Relaxed structures: 6H SiC(0001)A on F-43m BP(111)B

4 cells of SiC(0001)A on 4 of BP(111)B, with [2-1-10] along [10-1]; the film is strained by +4.1% and +4.1% in the plane and −0.9% along its normal. The learned potential PET-MAD placed the film on the substrate, for up to three pairs of terminations. DFT then relaxed up to 6 Å on each side of the interface, with the rest of the substrate held and the rest of the film rigid, and the same atoms of each slab alone.

The strained slab of 6H SiC(0001)A alone (36 C and 36 Si atoms), relaxed in r2SCAN+rVV10:
72
Lattice="6.4021 0 0 -3.201 5.5444 0 0 0 34.56" pbc="T T F"
Si -1.611 2.839 6.735
Si -3.151 5.503 6.734
Si -0.073 5.502 6.735
C 1.589 0.846 6.97
C 4.79 0.919 6.986
C -0.074 3.727 6.971
C 3.252 3.727 6.97
Si 1.589 0.935 8.85
Si 0.003 3.682 8.849
Si 3.175 3.683 8.85
Si 4.79 0.918 8.951
C -0.011 1.842 9.482
C 3.189 1.843 9.482
C -1.611 4.614 9.517
C 1.589 4.615 9.482
Si -0.006 1.845 11.393
Si 3.185 1.845 11.393
Si -1.612 4.614 11.381
Si 1.589 4.609 11.393
C 1.589 0.918 11.999
C 4.79 0.918 11.999
C -0.011 3.69 11.999
C 3.19 3.69 11.999
Si 1.589 0.917 13.887
Si 4.79 0.917 13.887
Si -0.011 3.689 13.887
Si 3.19 3.689 13.887
C 1.59 2.765 14.488
C 4.791 2.765 14.488
C -0.01 5.538 14.488
C 3.191 5.538 14.488
Si 1.59 2.766 16.38
Si 4.791 2.766 16.38
Si -0.01 5.538 16.38
Si 3.191 5.538 16.38
C -0.009 1.842 16.977
C 3.192 1.842 16.977
C -1.61 4.614 16.977
C 1.591 4.614 16.977
Si -0.011 1.841 18.871
Si 3.19 1.841 18.871
Si -1.611 4.613 18.871
Si 1.59 4.613 18.871
C 1.589 2.765 19.479
C 4.79 2.765 19.479
C -0.011 5.537 19.479
C 3.19 5.537 19.479
Si 1.59 2.766 21.366
Si 4.791 2.766 21.366
Si -0.011 5.538 21.366
Si 3.19 5.538 21.366
C 1.59 0.917 21.967
C 4.791 0.917 21.967
C -0.011 3.689 21.967
C 3.19 3.689 21.967
Si 4.79 0.923 23.832
Si 1.58 0.902 23.869
Si -0.009 3.694 23.878
Si 3.175 3.69 23.886
C -0.016 1.845 24.391
C 3.183 1.839 24.392
C 1.599 4.627 24.399
C -1.62 4.601 24.574
Si -0.124 1.795 26.267
Si 3.285 1.79 26.292
Si 1.588 4.751 26.282
Si -1.615 4.627 26.599
C 4.78 0.927 26.815
C 1.591 1.06 26.945
C 0.1 3.628 26.943
C 3.071 3.635 26.94
Si 1.579 2.797 27.806

The interface (36 B, 36 C, 36 P and 36 Si atoms), relaxed in r2SCAN+rVV10:
144
Lattice="6.4021 0 0 -3.201 5.5444 0 0 0 60.48" pbc="T T F"
B 0.001 0.061 7.897
B -1.555 2.751 7.896
B 1.553 2.755 7.896
P 1.666 0.895 8.075
P 4.736 0.891 8.076
P 3.2 3.703 8.127
P -0.001 3.779 8.072
B 1.612 0.921 10.116
B 4.798 0.921 10.116
B 0.004 3.706 10.114
B 3.204 3.699 10.168
P 0.004 1.849 10.76
P 3.204 1.844 10.776
P -1.592 4.624 10.775
P 1.598 4.625 10.776
B 0 1.848 12.733
B 3.201 1.848 12.733
B -1.601 4.62 12.733
B 1.601 4.62 12.733
P 0 0 13.387
P 3.201 0 13.387
P -1.601 2.772 13.387
P 1.601 2.772 13.387
B 0 0 15.347
B 3.201 0 15.347
B -1.6 2.772 15.347
B 1.601 2.772 15.347
P 1.601 0.924 16
P 4.802 0.924 16
P 0 3.696 16
P 3.201 3.696 16
B 1.601 0.924 17.96
B 4.802 0.924 17.96
B 0 3.696 17.96
B 3.201 3.696 17.96
P 0 1.848 18.614
P 3.201 1.848 18.614
P -1.601 4.62 18.614
P 1.601 4.62 18.614
B 0 1.848 20.574
B 3.201 1.848 20.574
B -1.601 4.62 20.574
B 1.601 4.62 20.574
P 0 0 21.227
P 3.201 0 21.227
P -1.6 2.772 21.227
P 1.601 2.772 21.227
B 0 0 23.188
B 3.201 0 23.188
B -1.601 2.772 23.188
B 1.601 2.772 23.188
P 1.601 0.924 23.841
P 4.802 0.924 23.841
P 0 3.696 23.841
P 3.201 3.696 23.841
B 1.598 0.925 25.796
B 4.799 0.923 25.815
B -0.001 3.694 25.796
B 3.197 3.694 25.796
P -1.604 4.619 26.439
P 0.006 1.852 26.459
P 3.189 1.853 26.459
P 1.598 4.608 26.459
B 0.018 1.86 28.423
B 3.174 1.86 28.423
B -1.605 4.619 28.393
B 1.596 4.592 28.423
P 3.2 0 29.026
P 6.394 0.001 29.026
P 4.797 2.767 29.027
P 1.596 2.77 29.183
B 1.594 2.769 31.243
Si 4.794 2.776 31.281
Si -0.012 5.538 31.28
Si 3.2 5.538 31.281
C 4.795 0.921 31.798
C 1.594 1.011 31.766
C 0.071 3.648 31.766
C 3.115 3.648 31.766
Si 1.593 0.945 33.672
Si 4.794 0.921 33.705
Si 0.013 3.681 33.672
Si 3.172 3.681 33.672
C 1.592 2.769 34.309
C 4.794 2.772 34.285
C -0.01 5.54 34.284
C 3.196 5.54 34.285
Si 1.592 2.769 36.189
Si 4.794 2.771 36.18
Si -0.01 5.54 36.18
Si 3.195 5.54 36.181
C -0.008 1.845 36.785
C 3.193 1.845 36.785
C -1.608 4.617 36.785
C 1.592 4.617 36.785
Si -0.008 1.845 38.677
Si 3.193 1.845 38.677
Si -1.609 4.618 38.677
Si 1.593 4.618 38.677
C 1.594 0.921 39.273
C 4.795 0.921 39.273
C -0.007 3.694 39.273
C 3.194 3.694 39.273
Si 1.592 0.92 41.168
Si 4.793 0.92 41.168
Si -0.009 3.693 41.168
Si 3.192 3.693 41.168
C -0.009 1.844 41.775
C 3.192 1.844 41.775
C -1.61 4.616 41.775
C 1.591 4.616 41.775
Si -0.009 1.845 43.663
Si 3.192 1.845 43.663
Si -1.609 4.618 43.663
Si 1.592 4.618 43.663
C 1.592 2.769 44.264
C 4.793 2.769 44.264
C -0.009 5.541 44.264
C 3.192 5.541 44.264
Si 1.591 2.769 46.156
Si 4.792 2.769 46.156
Si -0.009 5.541 46.156
Si 3.192 5.541 46.156
C 1.591 0.92 46.752
C 4.792 0.92 46.752
C -0.009 3.692 46.752
C 3.191 3.692 46.752
Si 1.59 0.919 48.626
Si 4.792 0.924 48.653
Si -0.014 3.687 48.655
Si 3.196 3.689 48.655
C 6.401 0 49.205
C 1.592 2.756 49.204
C -0.019 5.543 49.207
C 4.792 2.766 49.379
Si 1.587 2.884 51.08
Si 0.085 5.484 51.083
Si 3.088 5.484 51.083
Si 4.789 2.77 51.409
C 1.587 4.618 51.584
C 0.105 1.777 51.748
C -1.614 4.756 51.749
C 3.071 1.778 51.751
Si 1.589 0.923 52.613

The strained slab of 6H SiC(0001)A alone (36 C and 36 Si atoms), relaxed in r2SCAN+rVV10:
72
Lattice="6.4021 0 0 -3.201 5.5444 0 0 0 34.56" pbc="T T F"
Si -1.609 2.846 6.776
Si -3.142 5.497 6.774
Si -0.079 5.496 6.776
C 1.591 0.84 6.949
C -0.075 3.727 6.95
C 3.258 3.727 6.949
C 4.792 0.917 6.955
Si 1.591 0.968 8.791
Si 0.035 3.663 8.79
Si 3.147 3.664 8.791
Si 4.792 0.917 8.919
C 4.792 2.758 9.439
C -0.004 5.541 9.439
C 3.186 5.541 9.439
C 1.591 2.765 9.474
Si 1.591 2.765 11.343
Si 4.792 2.765 11.34
Si -0.01 5.537 11.34
Si 3.191 5.537 11.34
C -0.01 1.841 11.943
C 3.191 1.841 11.943
C -1.61 4.613 11.943
C 1.591 4.613 11.943
Si -0.01 1.841 13.834
Si 3.191 1.841 13.834
Si -1.61 4.614 13.834
Si 1.591 4.614 13.834
C 1.592 0.917 14.431
C 4.793 0.917 14.431
C -0.009 3.689 14.431
C 3.192 3.689 14.431
Si 1.59 0.916 16.325
Si 4.791 0.916 16.325
Si -0.01 3.688 16.325
Si 3.191 3.688 16.325
C -0.011 1.84 16.933
C 3.19 1.84 16.933
C -1.611 4.612 16.933
C 1.59 4.612 16.933
Si -0.01 1.841 18.82
Si 3.191 1.841 18.82
Si -1.611 4.613 18.82
Si 1.59 4.613 18.82
C 1.59 2.765 19.421
C 4.791 2.765 19.421
C -0.01 5.537 19.421
C 3.191 5.537 19.421
Si 1.59 2.765 21.314
Si 4.791 2.765 21.314
Si -0.011 5.537 21.314
Si 3.19 5.537 21.314
C 1.589 0.916 21.909
C 4.79 0.916 21.909
C -0.011 3.688 21.909
C 3.19 3.688 21.909
Si 1.589 0.914 23.783
Si 4.79 0.92 23.811
Si -0.015 3.683 23.812
Si 3.194 3.684 23.813
C 1.591 2.752 24.362
C -0.021 5.539 24.364
C 3.198 5.54 24.362
C 4.79 2.762 24.537
Si 1.585 2.88 26.238
Si 0.084 5.48 26.24
Si 3.086 5.48 26.24
Si 4.787 2.765 26.566
C 1.585 4.614 26.741
C 0.104 1.773 26.905
C 3.069 1.774 26.908
C -1.616 4.752 26.906
Si 1.587 0.919 27.77

The interface (36 B, 36 C, 36 P and 36 Si atoms), relaxed in r2SCAN+rVV10:
144
Lattice="6.4021 0 0 -3.201 5.5444 0 0 0 60.48" pbc="T T F"
B 0.001 0.061 7.669
B -1.555 2.751 7.668
B 1.553 2.755 7.668
P 1.666 0.895 7.846
P 4.736 0.891 7.847
P -0.001 3.779 7.844
P 3.2 3.703 7.898
B 1.612 0.921 9.887
B 4.798 0.921 9.888
B 0.004 3.706 9.885
B 3.204 3.699 9.939
P 0.004 1.849 10.531
P 3.204 1.844 10.547
P -1.592 4.624 10.546
P 1.598 4.625 10.547
B 0 1.848 12.504
B 3.201 1.848 12.504
B -1.601 4.62 12.504
B 1.601 4.62 12.504
P 0 0 13.158
P 3.201 0 13.158
P -1.601 2.772 13.158
P 1.601 2.772 13.158
B 0 0 15.118
B 3.201 0 15.118
B -1.6 2.772 15.118
B 1.601 2.772 15.118
P 1.601 0.924 15.771
P 4.802 0.924 15.771
P 0 3.696 15.771
P 3.201 3.696 15.771
B 1.601 0.924 17.732
B 4.802 0.924 17.732
B 0 3.696 17.732
B 3.201 3.696 17.732
P 0 1.848 18.385
P 3.201 1.848 18.385
P -1.601 4.62 18.385
P 1.601 4.62 18.385
B 0 1.848 20.345
B 3.201 1.848 20.345
B -1.601 4.62 20.345
B 1.601 4.62 20.345
P 0 0 20.999
P 3.201 0 20.999
P -1.6 2.772 20.999
P 1.601 2.772 20.999
B 0 0 22.959
B 3.201 0 22.959
B -1.601 2.772 22.959
B 1.601 2.772 22.959
P 1.601 0.924 23.612
P 4.802 0.924 23.612
P 0 3.696 23.612
P 3.201 3.696 23.612
B 1.598 0.924 25.567
B 4.799 0.923 25.586
B -0.001 3.694 25.567
B 3.197 3.694 25.567
P 0.006 1.852 26.229
P 3.189 1.852 26.23
P -1.604 4.619 26.211
P 1.597 4.608 26.229
B 0.019 1.859 28.193
B 3.173 1.86 28.194
B -1.605 4.618 28.165
B 1.596 4.591 28.194
P 3.2 0 28.796
P 6.393 0 28.796
P 4.797 2.765 28.795
P 1.595 2.77 28.958
B 1.594 2.77 31.027
Si 4.795 2.776 31.049
Si -0.013 5.538 31.049
Si 3.201 5.538 31.049
C 1.595 1.01 31.538
C 0.07 3.649 31.538
C 3.118 3.649 31.538
C 4.795 0.921 31.575
Si 1.593 0.939 33.435
Si 0.009 3.684 33.435
Si 3.178 3.684 33.435
Si 4.794 0.921 33.477
C -1.608 4.617 34.021
C -0.007 1.845 34.055
C 3.193 1.846 34.056
C 1.593 4.616 34.056
Si -0.007 1.845 35.945
Si 3.193 1.845 35.945
Si -1.608 4.617 35.926
Si 1.593 4.616 35.945
C 1.593 2.769 36.54
C 4.794 2.769 36.54
C -0.008 5.541 36.54
C 3.193 5.541 36.54
Si 1.593 2.767 38.435
Si 4.794 2.767 38.435
Si -0.008 5.539 38.435
Si 3.193 5.539 38.435
C -0.008 1.842 39.042
C 3.193 1.842 39.042
C -1.608 4.615 39.042
C 1.593 4.615 39.042
Si -0.008 1.843 40.93
Si 3.192 1.843 40.93
Si -1.609 4.616 40.93
Si 1.592 4.616 40.93
C 1.592 0.919 41.531
C 4.793 0.919 41.531
C -0.008 3.691 41.531
C 3.193 3.691 41.531
Si 1.592 0.919 43.423
Si 4.793 0.919 43.423
Si -0.009 3.691 43.423
Si 3.192 3.691 43.423
C 1.593 2.766 44.019
C 4.794 2.766 44.019
C -0.008 5.538 44.019
C 3.193 5.538 44.019
Si 1.591 2.767 45.913
Si 4.792 2.767 45.913
Si -0.009 5.539 45.913
Si 3.192 5.539 45.913
C 1.592 0.919 46.521
C 4.793 0.919 46.521
C -0.009 3.691 46.521
C 3.192 3.691 46.521
Si 1.617 0.904 48.41
Si 4.767 0.904 48.411
Si -0.01 3.721 48.41
Si 3.192 3.691 48.454
C -0.009 1.843 48.835
C 3.191 1.85 49.058
C -1.615 4.613 49.059
C 1.597 4.612 49.059
Si -0.01 1.853 50.629
Si 3.189 1.821 51.069
Si -1.593 4.626 51.073
Si 1.57 4.628 51.071
C -0.011 5.539 51.375
C -0.011 0.129 51.503
C -1.503 2.702 51.497
C 1.48 2.703 51.496
Si -0.009 1.817 52.847

The strained slab of 6H SiC(0001)A alone (36 C and 36 Si atoms), relaxed in r2SCAN+rVV10:
72
Lattice="6.4021 0 0 -3.201 5.5444 0 0 0 34.56" pbc="T T F"
Si -1.612 2.837 6.491
Si -3.152 5.503 6.491
Si -0.074 5.502 6.491
C 1.588 0.847 6.727
C 4.789 0.918 6.738
C -0.073 3.725 6.728
C 3.251 3.726 6.727
Si 1.588 0.934 8.611
Si 0.003 3.682 8.61
Si 3.175 3.682 8.61
Si 4.789 0.918 8.703
C -0.014 1.841 9.241
C 3.19 1.842 9.241
C 1.589 4.616 9.242
C -1.612 4.614 9.278
Si -0.012 1.843 11.148
Si 3.188 1.843 11.148
Si -1.613 4.615 11.137
Si 1.588 4.615 11.148
C 1.588 2.767 11.745
C 4.789 2.767 11.745
C -0.012 5.539 11.745
C 3.189 5.539 11.745
Si 1.588 2.765 13.639
Si 4.789 2.765 13.639
Si -0.012 5.537 13.639
Si 3.189 5.537 13.639
C -0.012 1.84 14.247
C 3.189 1.84 14.247
C -1.613 4.613 14.247
C 1.588 4.613 14.247
Si -0.013 1.841 16.134
Si 3.188 1.841 16.134
Si -1.613 4.614 16.134
Si 1.588 4.614 16.134
C 1.588 0.917 16.735
C 4.789 0.917 16.735
C -0.012 3.689 16.735
C 3.189 3.689 16.735
Si 1.587 0.917 18.627
Si 4.789 0.917 18.627
Si -0.013 3.689 18.627
Si 3.188 3.689 18.627
C 1.588 2.764 19.223
C 4.789 2.764 19.223
C -0.012 5.536 19.223
C 3.189 5.536 19.223
Si 1.587 2.765 21.118
Si 4.788 2.765 21.118
Si -0.014 5.537 21.118
Si 3.187 5.537 21.118
C 1.587 0.917 21.725
C 4.788 0.917 21.725
C -0.013 3.689 21.725
C 3.188 3.689 21.725
Si 1.613 0.902 23.614
Si 4.762 0.902 23.616
Si -0.014 3.719 23.614
Si 3.187 3.689 23.659
C -0.013 1.841 24.04
C 3.186 1.848 24.262
C -1.619 4.611 24.264
C 1.593 4.61 24.263
Si -0.015 1.851 25.833
Si 3.184 1.819 26.273
Si -1.597 4.624 26.277
Si 1.566 4.626 26.275
C -0.015 5.537 26.58
C -0.015 0.127 26.707
C -1.507 2.7 26.701
C 1.476 2.701 26.701
Si -0.013 1.815 28.051
